Relaxed crystal structures

BiPt2Te3 (P-3m1), relaxed in r2SCAN+rVV10:
{"group": "P-3m1", "cell": {"a": 8.132, "c": 5.318}, "sites": [["Bi", "2d", "1/3", "2/3", 0.2927], ["Pt", "1a", 0, 0, 0], ["Pt", "3e", 0.5, 0, 0], ["Te", "6i", 0.1708, 0.8292, 0.7532]]}

Nb2PtTe6 (C2/m), relaxed in r2SCAN+rVV10:
{"group": "C2/m", "cell": {"a": 13.77, "b": 3.573, "c": 11.277, "beta": 117.6}, "sites": [["Pt", "2a", 0, 0, 0], ["Nb", "4i", 0.3286, 0, 0.7164], ["Te", "4i", 0.0017, 0, 0.7676], ["Te", "4i", 0.2146, 0, 0.1219], ["Te", "4i", 0.3368, 0, 0.4594]]}

RbPt2Te3 (R-3m), relaxed in r2SCAN+rVV10:
{"group": "R-3m", "cell": {"a": 7.946, "c": 20.178}, "sites": [["Rb", "6c", 0, 0, 0.2084], ["Pt", "3a", 0, 0, 0], ["Pt", "9e", 0.5, 0, 0], ["Te", "18h", 0.1621, 0.8379, 0.6013]]}

PdPtTe3 (R-3m), relaxed in r2SCAN+rVV10:
{"group": "R-3m", "cell": {"a": 4.028, "c": 50.838}, "sites": [["Pd", "6c", 0, 0, 0.1531], ["Pt", "6c", 0, 0, 0.0518], ["Te", "6c", 0, 0, 0.2543], ["Te", "6c", 0, 0, 0.3586], ["Te", "6c", 0, 0, 0.4627]]}

PtIrTe3 (R-3m), relaxed in r2SCAN+rVV10:
{"group": "R-3m", "cell": {"a": 3.957, "c": 52.518}, "sites": [["Pt", "6c", 0, 0, 0.1527], ["Ir", "6c", 0, 0, 0.0514], ["Te", "6c", 0, 0, 0.2564], ["Te", "6c", 0, 0, 0.3586], ["Te", "6c", 0, 0, 0.4623]]}

NbPtTe5 (Cmcm), relaxed in r2SCAN+rVV10:
{"group": "Cmcm", "cell": {"a": 3.748, "b": 13.556, "c": 15.494}, "sites": [["Pt", "4a", 0, 0, 0], ["Nb", "4c", 0, 0.4907, 0.25], ["Te", "4c", 0, 0.8332, 0.25], ["Te", "8f", 0, 0.1015, 0.1478], ["Te", "8f", 0, 0.3915, 0.0807]]}

CuPtTe4 (P2/m), relaxed in r2SCAN+rVV10:
{"group": "P2/m", "cell": {"a": 5.216, "b": 3.997, "c": 6.984, "beta": 89.9}, "sites": [["Cu", "1a", 0, 0, 0], ["Pt", "1f", 0, 0.5, 0.5], ["Te", "2m", 0.2816, 0, 0.6528], ["Te", "2n", 0.2491, 0.5, 0.1643]]}

Pt2InTe3 (P-3m1), relaxed in r2SCAN+rVV10:
{"group": "P-3m1", "cell": {"a": 7.975, "c": 5.403}, "sites": [["Pt", "1a", 0, 0, 0], ["Pt", "3e", 0.5, 0, 0], ["In", "2d", "1/3", "2/3", 0.2977], ["Te", "6i", 0.1706, 0.8294, 0.7497]]}

Pt2SnTe3 (P-3m1), relaxed in r2SCAN+rVV10:
{"group": "P-3m1", "cell": {"a": 8.004, "c": 5.319}, "sites": [["Pt", "1a", 0, 0, 0], ["Pt", "3e", 0.5, 0, 0], ["Sn", "2d", "1/3", "2/3", 0.2866], ["Te", "6i", 0.171, 0.829, 0.7445]]}

LiPt2Te3 (P-3m1), relaxed in r2SCAN+rVV10:
{"group": "P-3m1", "cell": {"a": 7.985, "c": 5.369}, "sites": [["Li", "2d", "1/3", "2/3", 0.2605], ["Pt", "1a", 0, 0, 0], ["Pt", "3e", 0.5, 0, 0], ["Te", "6i", 0.1726, 0.8274, 0.757]]}

Pt3Sn2OsTe6 (P-3m1), relaxed in r2SCAN+rVV10:
{"group": "P-3m1", "cell": {"a": 7.935, "c": 5.437}, "sites": [["Os", "1a", 0, 0, 0], ["Pt", "3e", 0.5, 0, 0], ["Sn", "2d", "1/3", "2/3", 0.279], ["Te", "6i", 0.1664, 0.8336, 0.749]]}
